Relaxed structures: Fm-3m BaF2(111) on Fm-3m Rb2PbCl6(111)

3 cells of BaF2(111) on 1 of Rb2PbCl6(111), with [11-2] along [10-1]; the film is strained by −4.9% and −4.9% in the plane and +4.7% along its normal. The learned potential PET-MAD placed the film on the substrate, for up to three pairs of terminations. DFT then relaxed up to 6 Å on each side of the interface, with the rest of the substrate held and the rest of the film rigid, and the same atoms of each slab alone.

The interface (18 Ba, 24 Cl, 36 F, 4 Pb and 8 Rb atoms), relaxed in r2SCAN+rVV10:
90
Lattice="7.1708 0 0 -3.5854 6.2101 0 0 0 57.6" pbc="T T F"
Cl 1.812 1.059 7.008
Cl 5.348 1.053 7.018
Cl 3.582 4.119 7.005
Rb 0.001 4.142 7.277
Pb 0.003 0.004 8.423
Cl -0.001 2.054 9.944
Cl -1.809 5.188 9.941
Cl 1.814 5.186 9.942
Rb 3.586 2.073 9.988
Rb 0 0 12.894
Cl 3.585 0.002 12.895
Cl 1.794 3.104 12.895
Cl 5.377 3.104 12.895
Pb 3.585 2.07 14.358
Cl 1.794 1.036 15.821
Cl 5.377 1.036 15.821
Rb 0 4.14 15.822
Cl 3.585 4.138 15.821
Rb 3.585 2.07 18.749
Cl 0 2.071 18.75
Cl -1.791 5.174 18.75
Cl 1.791 5.174 18.75
Pb 0 4.14 20.213
Rb 0 0 21.677
Cl -1.791 3.106 21.676
Cl 1.791 3.106 21.676
Cl 0 6.208 21.676
Cl 5.38 0.985 24.615
Cl 1.725 1.083 24.619
Rb -0.004 4.158 24.59
Cl 3.639 4.203 24.62
Pb -0.007 0.025 26.17
Rb 3.579 2.095 27.177
Cl -0.073 2.151 27.539
Cl 1.771 5.123 27.544
Cl -1.731 5.233 27.553
F 3.565 2.121 29.851
F -0.022 0.054 30.112
F -0.021 4.193 30.061
Ba 2.363 0.044 30.967
Ba -1.205 2.124 30.967
Ba 2.364 4.203 30.963
F 4.749 0.066 31.988
F 1.19 2.127 31.988
F 4.753 4.179 31.988
F 2.366 0.052 33.656
F -1.213 2.125 33.656
F 2.366 4.199 33.655
Ba 4.758 0.056 34.685
Ba 1.174 2.126 34.686
Ba -2.413 4.195 34.686
F -0.022 0.056 35.694
F 3.563 2.126 35.694
F -0.022 4.196 35.694
F 4.759 0.057 37.409
F 1.174 2.127 37.409
F -2.412 4.197 37.409
Ba -0.022 0.057 38.412
Ba 3.564 2.127 38.412
Ba -0.022 4.197 38.412
F 2.368 0.056 39.413
F -1.217 2.126 39.413
F 2.368 4.196 39.413
F -0.021 0.057 41.129
F 3.564 2.127 41.129
F -0.021 4.197 41.129
Ba 2.369 0.057 42.132
Ba -1.217 2.127 42.132
Ba 2.369 4.197 42.132
F 4.758 0.056 43.133
F 1.173 2.126 43.133
F -2.413 4.196 43.133
F 2.369 0.057 44.849
F -1.217 2.127 44.849
F 2.369 4.197 44.849
Ba 4.758 0.056 45.861
Ba 1.173 2.127 45.861
Ba -2.413 4.197 45.861
F -0.021 0.057 46.878
F 3.564 2.127 46.878
F -0.021 4.197 46.878
F 4.76 0.054 48.556
F 1.174 2.124 48.556
F -2.411 4.194 48.556
Ba -0.022 0.053 49.579
Ba 3.564 2.123 49.579
Ba -0.022 4.193 49.579
F 2.371 0.054 50.556
F -1.215 2.124 50.556
F 2.37 4.194 50.556

The strained slab of Fm-3m BaF2(111) alone (18 Ba and 36 F atoms), relaxed in r2SCAN+rVV10:
54
Lattice="7.1708 0 0 -3.5854 6.2101 0 0 0 33.6" pbc="T T F"
F -0.025 0.064 6.515
F 3.56 2.134 6.516
F -0.026 4.205 6.517
Ba 2.364 0.062 7.497
Ba -1.22 2.132 7.492
Ba 2.365 4.202 7.492
F 4.757 0.063 8.516
F 1.169 2.133 8.518
F -2.416 4.202 8.518
F 2.366 0.065 10.191
F -1.219 2.134 10.194
F 2.366 4.205 10.194
Ba 4.755 0.064 11.212
Ba 1.171 2.133 11.211
Ba -2.416 4.202 11.211
F -0.023 0.064 12.222
F 3.562 2.134 12.222
F -0.023 4.204 12.222
F 4.758 0.066 13.938
F 1.173 2.136 13.938
F -2.413 4.206 13.938
Ba -0.023 0.065 14.94
Ba 3.563 2.135 14.94
Ba -0.023 4.205 14.94
F 2.367 0.064 15.942
F -1.218 2.134 15.942
F 2.367 4.204 15.942
F -0.022 0.066 17.657
F 3.563 2.136 17.657
F -0.022 4.206 17.657
Ba 2.368 0.065 18.66
Ba -1.218 2.135 18.66
Ba 2.368 4.205 18.66
F 4.757 0.064 19.662
F 1.172 2.134 19.662
F -2.414 4.204 19.662
F 2.368 0.066 21.377
F -1.218 2.136 21.377
F 2.368 4.206 21.377
Ba 4.757 0.065 22.39
Ba 1.172 2.135 22.39
Ba -2.414 4.205 22.39
F -0.022 0.065 23.406
F 3.563 2.135 23.406
F -0.022 4.205 23.406
F 4.759 0.062 25.084
F 1.173 2.132 25.084
F -2.412 4.202 25.084
Ba -0.023 0.062 26.107
Ba 3.563 2.132 26.107
Ba -0.023 4.202 26.107
F 2.37 0.062 27.085
F -1.216 2.132 27.085
F 2.369 4.202 27.085
